Relaxed structures: P4/mmm Ba2Nb5O9(001) on Pnma IrSi(011)

7 cells of Ba2Nb5O9(001) on 3 of IrSi(011), with [210] along [11-1]; the film is strained by +0.7% and −4.7% in the plane and +1.5% along its normal. The learned potential PET-MAD placed the film on the substrate, for up to three pairs of terminations. DFT then relaxed up to 6 Å on each side of the interface, with the rest of the substrate held and the rest of the film rigid, and the same atoms of each slab alone.

The interface (14 Ba, 48 Ir, 35 Nb, 63 O and 48 Si atoms), relaxed in r2SCAN+rVV10:
208
Lattice="5.5291 7.0378 0 -11.0582 7.0378 0 0 0 35.84" pbc="T T F"
Si -4.554 4.537 6.677
Si 0.975 4.537 6.677
Si -9.27 8.051 6.673
Si -3.741 8.051 6.673
Si 1.788 8.051 6.673
Si -4.554 11.574 6.677
Ir -2.745 3.061 7.303
Ir -5.55 6.583 7.306
Ir -0.021 6.583 7.306
Ir -8.274 10.098 7.303
Ir -2.745 10.098 7.303
Ir -5.55 13.62 7.306
Ir 0.074 2.496 7.519
Ir -8.369 6.018 7.529
Ir -2.84 6.018 7.529
Ir 2.689 6.018 7.529
Ir -5.455 9.534 7.519
Ir 0.074 9.534 7.519
Si -6.577 4.549 8.182
Si -1.048 4.549 8.182
Si -7.247 8.07 8.177
Si -1.718 8.07 8.177
Si 3.811 8.07 8.177
Si -6.577 11.587 8.182
Si -3.796 2.49 9.324
Si 1.733 2.49 9.324
Si -4.504 6.008 9.329
Si 1.025 6.008 9.329
Si -3.796 9.528 9.324
Si -4.504 13.046 9.329
Ir 0.002 0.98 10.124
Ir -2.772 4.497 10.123
Ir 2.757 4.497 10.123
Ir -5.527 8.018 10.124
Ir 0.002 8.018 10.124
Ir -2.772 11.535 10.123
Ir -5.548 4.019 10.313
Ir -0.018 4.019 10.313
Ir -8.279 7.537 10.307
Ir -2.75 7.537 10.307
Ir 2.779 7.537 10.307
Ir -5.548 11.057 10.313
Si -1.775 2.514 11.133
Si -6.522 6.035 11.134
Si -0.993 6.035 11.134
Si 4.536 6.035 11.134
Si -7.304 9.552 11.133
Si -1.775 9.552 11.133
Si -3.792 3.931 12.187
Si 1.748 3.936 12.207
Si -10.049 7.473 12.202
Si -4.525 7.469 12.188
Si 1.023 7.47 12.197
Si -3.783 10.997 12.187
Ir -2.748 5.984 12.92
Ir -8.278 5.993 12.987
Ir 2.784 5.983 13.018
Ir -5.544 9.499 12.97
Ir -0.021 9.519 13.004
Ir -0.014 2.448 13.052
Ir -2.781 1.949 13.232
Ir -5.523 5.489 13.196
Ir 0.02 5.486 13.226
Ir -2.786 9.011 13.211
Ir -5.508 12.517 13.218
Ir -8.308 8.976 13.25
Si -1.743 3.995 13.933
Si -1.036 7.515 13.936
Si -6.555 7.49 14.033
Si 4.504 7.464 14.03
Si -7.238 11.022 13.96
Si -1.759 11.043 13.963
Si 1.711 5.334 15.139
Si -3.801 5.518 15.053
Si 1.07 8.937 15.123
Si -4.522 9.021 15.077
Si -3.801 12.506 15.115
Si 0.986 1.81 15.184
Ir -0.097 3.884 15.765
Ir -5.554 4.034 15.777
Ir 2.811 7.357 15.835
Ir -2.769 7.572 15.833
Ir -2.807 3.415 15.939
Ir -8.33 10.287 15.938
Ir -5.56 11.011 15.863
Ir 0.022 6.939 15.953
Ir -8.271 7.405 15.966
Ir -5.461 7.032 16.098
Ir -2.801 10.512 16.075
Ir -5.561 13.932 16.195
Si -1.827 5.532 16.53
Si -0.98 9.049 16.579
Si -1.107 1.9 16.762
Si 3.668 5.2 16.807
Si -7.141 5.454 16.805
Si -6.546 9.007 16.839
Nb -4.124 8.891 18.133
Nb -3.798 12.873 18.221
Nb -1.158 4.102 18.426
O -1.402 2.001 18.622
Nb -4.994 4.899 18.619
O 3.283 4.939 18.591
O -7.173 5.442 18.604
Nb 3.586 7.064 18.617
O -6.305 9.275 18.594
Nb -8.469 9.851 18.7
O -4.566 6.954 18.803
Nb -0.292 7.948 18.793
O -3.987 10.904 18.843
O 0.782 3.512 18.887
O -3.092 4.463 18.932
O -0.72 5.99 18.945
O 1.658 7.487 18.867
O -8.84 7.869 18.878
O -2.307 8.488 18.88
O 0.111 9.987 18.858
O -5.54 13.443 18.979
Nb -7.067 5.437 20.73
O -6.682 7.446 20.739
Nb -6.304 9.458 20.715
Nb 3.202 4.916 20.757
Nb -4.705 6.942 20.813
O -1.941 10.479 20.817
O -5.89 11.464 20.809
O 0.425 1.423 20.91
Nb -1.525 1.939 20.868
O -3.494 2.452 20.876
Nb 0.848 3.429 20.931
O 1.236 5.453 20.874
O -2.723 6.465 20.919
Nb 1.657 7.47 20.913
Nb -8.653 7.958 20.879
Nb -2.341 8.47 20.892
Nb 0.045 10.013 20.884
Nb -3.917 10.96 20.858
Nb -3.106 4.466 20.955
Nb -0.745 5.981 20.975
Nb -5.484 13.482 20.955
Nb -1.14 3.951 22.915
O 3.225 4.934 22.924
Nb -5.108 4.963 22.869
O -7.074 5.452 22.914
Nb -9.038 5.942 22.869
Nb 3.605 6.952 22.885
Nb -0.352 7.98 22.907
Nb -4.308 8.966 22.853
O -6.272 9.461 22.898
Nb -8.231 9.973 22.851
O -1.525 1.931 22.992
O -4.724 6.967 22.993
O 1.634 7.467 23.045
O -8.624 7.959 23.034
O -2.336 8.486 23.047
O 0.034 9.991 23.031
O -3.914 10.976 23.021
O 0.844 3.444 23.063
O -3.121 4.451 23.085
O -0.73 5.959 23.096
O -5.487 13.475 23.088
Ba 0.439 1.433 24.947
Ba -3.511 2.438 24.947
Ba 1.229 5.455 24.947
Ba -2.721 6.46 24.947
Ba -6.67 7.465 24.947
Ba -1.931 10.482 24.947
Ba -5.88 11.487 24.947
O -1.14 3.944 25.087
O -5.089 4.949 25.087
O -9.039 5.955 25.087
O 3.599 6.96 25.087
O -0.35 7.965 25.087
O -4.3 8.971 25.087
O -8.249 9.976 25.087
O -1.534 1.933 27.1
O 0.835 3.441 27.099
Nb -1.14 3.945 27.08
O -3.114 4.446 27.099
O 3.205 4.949 27.1
Nb -5.09 4.95 27.08
O -7.064 5.452 27.099
Nb -9.039 5.955 27.08
O -0.744 5.954 27.1
O -4.693 6.96 27.1
Nb 3.599 6.961 27.08
O 1.625 7.463 27.099
O -8.643 7.965 27.1
Nb -0.35 7.966 27.08
O -2.325 8.468 27.099
Nb -4.3 8.972 27.08
O -6.274 9.473 27.099
Nb -8.249 9.977 27.08
O 0.046 9.976 27.1
O -3.903 10.981 27.1
O -5.484 13.495 27.099
Ba 0.442 1.432 29.008
Ba -3.507 2.438 29.008
Ba 1.232 5.454 29.008
Ba -2.717 6.459 29.008
Ba -6.667 7.465 29.008
Ba -1.927 10.481 29.008
Ba -5.877 11.486 29.008
O -1.141 3.94 29.089
O -5.09 4.946 29.089
O -9.039 5.951 29.089
O 3.599 6.956 29.089
O -0.351 7.962 29.089
O -4.3 8.967 29.089
O -8.249 9.973 29.089

The strained slab of P4/mmm Ba2Nb5O9(001) alone (14 Ba, 35 Nb and 63 O atoms), relaxed in r2SCAN+rVV10:
112
Lattice="5.5291 7.0378 0 -11.0582 7.0378 0 0 0 24" pbc="T T F"
O -1.558 1.967 6.862
O 0.813 3.475 6.859
O -3.137 4.479 6.859
O 3.181 4.983 6.861
O -7.086 5.485 6.859
O -0.767 5.989 6.862
O -4.718 6.994 6.862
O 1.602 7.495 6.859
O -8.666 8 6.862
O -2.347 8.502 6.859
O -6.297 9.506 6.859
O 0.022 10.01 6.862
O -3.927 11.016 6.862
O -5.506 13.528 6.859
Nb -1.162 3.978 6.953
Nb -5.111 4.983 6.953
Nb -9.06 5.989 6.953
Nb 3.578 6.994 6.953
Nb -0.372 8 6.953
Nb -4.321 9.005 6.953
Nb -8.27 10.01 6.953
Nb -1.557 1.966 8.927
Nb 0.813 3.475 8.928
Nb -3.136 4.48 8.928
Nb 3.182 4.982 8.927
Nb -7.086 5.486 8.928
Nb -0.767 5.988 8.927
Nb -4.717 6.994 8.927
Nb 1.603 7.497 8.928
Nb -8.666 7.999 8.927
Nb -2.347 8.502 8.928
Nb -6.296 9.507 8.928
Nb 0.023 10.009 8.927
Nb -3.927 11.015 8.927
Nb -5.506 13.529 8.928
O 0.418 1.464 9.023
O -3.532 2.47 9.023
O 1.208 5.486 9.023
O -2.742 6.491 9.023
O -6.691 7.497 9.023
O -1.952 10.513 9.023
O -5.901 11.518 9.023
Nb -1.162 3.978 10.993
Nb -5.112 4.983 10.993
Nb -9.061 5.989 10.993
Nb 3.577 6.994 10.993
Nb -0.372 7.999 10.993
Nb -4.322 9.005 10.993
Nb -8.271 10.01 10.993
O -1.557 1.967 11.09
O 0.812 3.475 11.089
O -3.137 4.481 11.089
O 3.182 4.983 11.09
O -7.086 5.486 11.089
O -0.768 5.989 11.09
O -4.717 6.994 11.09
O 1.602 7.497 11.089
O -8.666 8 11.09
O -2.347 8.502 11.089
O -6.296 9.508 11.089
O 0.022 10.01 11.09
O -3.927 11.016 11.09
O -5.506 13.529 11.089
Ba 0.417 1.466 13.021
Ba -3.532 2.471 13.021
Ba 1.207 5.487 13.021
Ba -2.742 6.493 13.021
Ba -6.692 7.498 13.021
Ba -1.953 10.514 13.021
Ba -5.902 11.52 13.021
O -1.162 3.977 13.162
O -5.111 4.982 13.162
O -9.06 5.987 13.162
O 3.577 6.993 13.162
O -0.372 7.998 13.162
O -4.321 9.004 13.162
O -8.271 10.009 13.162
O -1.556 1.965 15.175
O 0.813 3.474 15.173
Nb -1.162 3.977 15.155
O -3.136 4.479 15.173
Nb -5.111 4.983 15.155
O 3.184 4.981 15.175
O -7.085 5.484 15.173
Nb -9.061 5.988 15.155
O -0.766 5.987 15.175
O -4.715 6.992 15.175
Nb 3.577 6.993 15.155
O 1.603 7.495 15.173
O -8.664 7.998 15.175
Nb -0.372 7.999 15.155
O -2.346 8.501 15.173
Nb -4.322 9.004 15.155
O -6.296 9.506 15.173
Nb -8.271 10.01 15.155
O 0.024 10.008 15.175
O -3.925 11.014 15.175
O -5.506 13.528 15.173
Ba 0.42 1.465 17.083
Ba -3.529 2.47 17.083
Ba 1.21 5.487 17.083
Ba -2.739 6.492 17.083
Ba -6.688 7.497 17.083
Ba -1.949 10.514 17.083
Ba -5.898 11.519 17.083
O -1.162 3.973 17.164
O -5.112 4.978 17.164
O -9.061 5.984 17.164
O 3.577 6.989 17.164
O -0.372 7.994 17.164
O -4.322 9 17.164
O -8.271 10.005 17.164

The interface (14 Ba, 48 Ir, 35 Nb, 63 O and 48 Si atoms), relaxed in r2SCAN+rVV10:
208
Lattice="5.5291 7.0378 0 -11.0582 7.0378 0 0 0 38.4" pbc="T T F"
Si -4.554 4.537 7.573
Si 0.975 4.537 7.573
Si -9.27 8.051 7.57
Si -3.741 8.051 7.57
Si 1.788 8.051 7.57
Si -4.554 11.574 7.573
Ir -2.745 3.061 8.199
Ir -5.55 6.583 8.203
Ir -0.021 6.583 8.203
Ir -8.274 10.098 8.199
Ir -2.745 10.098 8.199
Ir -5.55 13.62 8.203
Ir 0.074 2.496 8.415
Ir -8.369 6.018 8.425
Ir -2.84 6.018 8.425
Ir 2.689 6.018 8.425
Ir -5.455 9.534 8.415
Ir 0.074 9.534 8.415
Si -6.577 4.549 9.079
Si -1.048 4.549 9.079
Si -7.247 8.07 9.074
Si -1.718 8.07 9.074
Si 3.811 8.07 9.074
Si -6.577 11.587 9.079
Si -3.796 2.49 10.221
Si 1.733 2.49 10.221
Si -4.504 6.008 10.225
Si 1.025 6.008 10.225
Si -3.796 9.528 10.221
Si -4.504 13.046 10.225
Ir 0.002 0.98 11.02
Ir -2.772 4.497 11.02
Ir 2.757 4.497 11.02
Ir -5.527 8.018 11.02
Ir 0.002 8.018 11.02
Ir -2.772 11.535 11.02
Ir -5.548 4.019 11.21
Ir -0.018 4.019 11.21
Ir -8.279 7.537 11.203
Ir -2.75 7.537 11.203
Ir 2.779 7.537 11.203
Ir -5.548 11.057 11.21
Si -1.775 2.514 12.029
Si -6.522 6.035 12.03
Si -0.993 6.035 12.03
Si 4.536 6.035 12.03
Si -7.304 9.552 12.029
Si -1.775 9.552 12.029
Si -3.786 4.006 13.101
Si 1.752 3.998 13.101
Si -10.038 7.515 13.103
Si -4.529 7.525 13.114
Si 1.005 7.516 13.099
Si -3.77 11.036 13.114
Ir -0.011 2.526 13.904
Ir -8.274 6.032 13.914
Ir 2.775 6.05 13.9
Ir -2.759 6.051 13.913
Ir -0.018 9.546 13.881
Ir -5.541 9.565 13.933
Ir -2.783 2.029 14.124
Ir -5.521 5.521 14.145
Ir 0.01 5.532 14.131
Ir -8.303 9.048 14.131
Ir -2.777 9.057 14.14
Ir -5.514 12.579 14.133
Si -1.748 4.049 14.867
Si -6.544 7.552 14.917
Si -1.031 7.562 14.886
Si 4.509 7.569 14.866
Si -7.286 11.085 14.881
Si -1.732 11.064 14.945
Si 1.056 2.012 16.035
Si 1.693 5.528 16.027
Si 1.005 9.07 16.027
Si -3.795 12.585 16.048
Si -3.854 5.546 16.056
Si -4.449 9.059 16.059
Ir 2.792 7.575 16.707
Ir -5.58 11.104 16.737
Ir -0.052 4.026 16.761
Ir -8.249 7.601 16.813
Ir -2.716 7.561 16.794
Ir -2.819 3.507 16.917
Ir -5.588 4.057 16.87
Ir -11.027 7.026 16.933
Ir 0.021 7.019 16.948
Ir 2.712 3.547 16.963
Ir -5.502 7.061 17.01
Ir -2.803 10.574 17.022
Si -1.028 2.01 17.468
Si -1.768 5.514 17.465
Si -7.317 5.589 17.548
Si 3.75 5.579 17.478
Si -6.532 9.119 17.454
Si -0.983 9.05 17.547
Ba 1.14 1.742 19.978
Ba 1.508 5.972 19.971
Ba -5.31 11.798 20.138
Ba -3.092 2.949 20.175
Ba -2.343 7.029 20.361
Ba -6.149 7.789 20.424
Ba -1.437 10.914 20.422
O 4.03 7.462 20.539
O -0.781 4.534 20.57
O -4.602 5.421 20.616
O -8.58 6.356 20.584
O 0.105 8.463 20.584
O -3.861 9.42 20.608
O -7.706 10.319 20.562
Nb -0.671 4.376 22.43
Nb 4.062 7.413 22.388
Nb -7.797 10.457 22.427
O -1.087 2.407 22.488
O -5.018 3.398 22.535
O 1.294 3.9 22.453
Nb -4.608 5.38 22.511
O 3.672 5.396 22.473
O -6.606 5.895 22.528
Nb -8.601 6.42 22.482
O -0.283 6.43 22.527
O -10.557 6.913 22.5
O -4.235 7.416 22.54
O 2.08 7.919 22.518
O -8.186 8.4 22.51
Nb 0.132 8.392 22.48
O -1.865 8.929 22.524
Nb -3.853 9.442 22.51
O -3.451 11.428 22.54
O -2.659 4.905 22.571
O -5.811 9.924 22.555
Ba 0.885 1.893 24.533
O -0.663 4.405 24.503
O -4.64 5.414 24.535
Ba 1.701 5.903 24.536
O -8.589 6.405 24.516
O 4.059 7.418 24.498
O 0.11 8.434 24.518
O -3.835 9.422 24.532
O -7.805 10.433 24.497
Ba -5.449 11.959 24.55
Ba -3.023 2.869 24.551
Ba -2.245 6.901 24.568
Ba -6.227 7.928 24.569
Ba -1.469 10.932 24.577
O -1.079 2.389 26.566
O -5.028 3.394 26.566
O 1.291 3.897 26.564
O -2.658 4.903 26.564
O 3.66 5.405 26.566
O -6.608 5.908 26.564
O -0.289 6.41 26.566
O -10.557 6.913 26.564
O -4.238 7.416 26.566
O 2.081 7.919 26.564
O -8.187 8.421 26.566
O -1.868 8.924 26.564
O -5.818 9.93 26.564
O -3.448 11.437 26.566
Nb -0.682 4.4 26.654
Nb -4.631 5.406 26.654
Nb -8.581 6.411 26.654
Nb 4.057 7.416 26.654
Nb 0.108 8.422 26.654
Nb -3.841 9.427 26.654
Nb -7.791 10.433 26.654
O 0.899 1.883 28.611
O -3.05 2.889 28.611
O 1.689 5.905 28.611
O -2.26 6.91 28.611
O -6.21 7.916 28.611
O -1.471 10.932 28.611
O -5.42 11.937 28.611
Nb -1.077 2.38 28.742
Nb -5.027 3.385 28.742
Nb 1.292 3.894 28.74
Nb -2.657 4.9 28.74
Nb 3.662 5.396 28.742
Nb -6.606 5.905 28.74
Nb -0.287 6.401 28.742
Nb -10.555 6.911 28.74
Nb -4.237 7.407 28.742
Nb 2.082 7.916 28.74
Nb -8.186 8.412 28.742
Nb -1.867 8.921 28.74
Nb -5.816 9.927 28.74
Nb -3.447 11.428 28.742
Nb -0.678 4.404 30.706
Nb -4.628 5.409 30.706
Nb -8.577 6.414 30.706
Nb 4.061 7.42 30.706
Nb 0.112 8.425 30.706
Nb -3.838 9.431 30.706
Nb -7.787 10.436 30.706
O -1.081 2.389 30.816
O -5.03 3.394 30.816
O 1.292 3.893 30.819
O -2.657 4.898 30.819
O 3.658 5.405 30.816
O -6.607 5.903 30.819
O -0.291 6.411 30.816
O -10.556 6.909 30.819
O -4.24 7.416 30.816
O 2.082 7.914 30.819
O -8.189 8.421 30.816
O -1.868 8.92 30.819
O -5.817 9.925 30.819
O -3.45 11.438 30.816

The strained slab of P4/mmm Ba2Nb5O9(001) alone (14 Ba, 35 Nb and 63 O atoms), relaxed in r2SCAN+rVV10:
112
Lattice="5.5291 7.0378 0 -11.0582 7.0378 0 0 0 24" pbc="T T F"
Ba 0.891 1.891 6.888
Ba -3.058 2.897 6.888
O -0.688 4.403 6.875
O -4.637 5.408 6.875
Ba 1.681 5.913 6.888
O -8.586 6.414 6.875
Ba -2.268 6.918 6.888
O 4.052 7.419 6.875
Ba -6.217 7.924 6.888
O 0.102 8.425 6.875
O -3.847 9.43 6.875
O -7.796 10.435 6.875
Ba -1.478 10.94 6.888
Ba -5.428 11.945 6.888
O -1.083 2.393 8.828
O -5.032 3.398 8.828
O 1.287 3.901 8.826
Nb -0.688 4.404 8.843
O -2.663 4.906 8.826
Nb -4.637 5.409 8.843
O 3.656 5.409 8.828
O -6.612 5.912 8.826
Nb -8.587 6.415 8.843
O -0.293 6.414 8.828
O -10.561 6.917 8.826
O -4.242 7.42 8.828
Nb 4.051 7.42 8.843
O 2.077 7.922 8.826
O -8.192 8.425 8.828
Nb 0.102 8.425 8.843
O -1.873 8.928 8.826
Nb -3.847 9.431 8.843
O -5.822 9.933 8.826
Nb -7.797 10.436 8.843
O -3.452 11.441 8.828
O -0.688 4.404 10.842
O -4.637 5.41 10.842
O -8.586 6.415 10.842
O 4.051 7.42 10.842
O 0.102 8.426 10.842
O -3.847 9.431 10.842
O -7.797 10.437 10.842
Ba 0.892 1.89 10.981
Ba -3.058 2.895 10.981
Ba 1.682 5.911 10.981
Ba -2.268 6.917 10.981
Ba -6.217 7.922 10.981
Ba -1.478 10.938 10.981
Ba -5.427 11.944 10.981
O -1.084 2.392 12.915
O -5.034 3.397 12.915
O 1.285 3.9 12.913
O -2.664 4.906 12.913
O 3.655 5.408 12.915
O -6.613 5.911 12.913
O -0.294 6.413 12.915
O -10.563 6.916 12.913
O -4.244 7.419 12.915
O 2.075 7.922 12.913
O -8.193 8.424 12.915
O -1.874 8.927 12.913
O -5.823 9.933 12.913
O -3.454 11.44 12.915
Nb -0.687 4.403 13.003
Nb -4.637 5.409 13.003
Nb -8.586 6.414 13.003
Nb 4.052 7.419 13.003
Nb 0.102 8.425 13.003
Nb -3.847 9.43 13.003
Nb -7.796 10.435 13.003
O 0.893 1.886 14.96
O -3.056 2.892 14.96
O 1.683 5.908 14.96
O -2.266 6.913 14.96
O -6.215 7.919 14.96
O -1.476 10.935 14.96
O -5.425 11.94 14.96
Nb -1.083 2.383 15.091
Nb -5.032 3.388 15.091
Nb 1.287 3.897 15.089
Nb -2.662 4.903 15.089
Nb 3.656 5.399 15.091
Nb -6.612 5.908 15.089
Nb -0.293 6.404 15.091
Nb -10.561 6.914 15.089
Nb -4.242 7.41 15.091
Nb 2.077 7.919 15.089
Nb -8.192 8.415 15.091
Nb -1.873 8.924 15.089
Nb -5.822 9.93 15.089
Nb -3.452 11.431 15.091
Nb -0.684 4.406 17.055
Nb -4.633 5.412 17.055
Nb -8.582 6.417 17.055
Nb 4.055 7.423 17.055
Nb 0.106 8.428 17.055
Nb -3.843 9.433 17.055
Nb -7.793 10.439 17.055
O -1.086 2.392 17.165
O -5.036 3.397 17.165
O 1.286 3.896 17.168
O -2.663 4.901 17.168
O 3.653 5.408 17.165
O -6.612 5.906 17.168
O -0.296 6.414 17.165
O -10.562 6.912 17.168
O -4.246 7.419 17.165
O 2.076 7.917 17.168
O -8.195 8.424 17.165
O -1.873 8.922 17.168
O -5.823 9.928 17.168
O -3.456 11.441 17.165
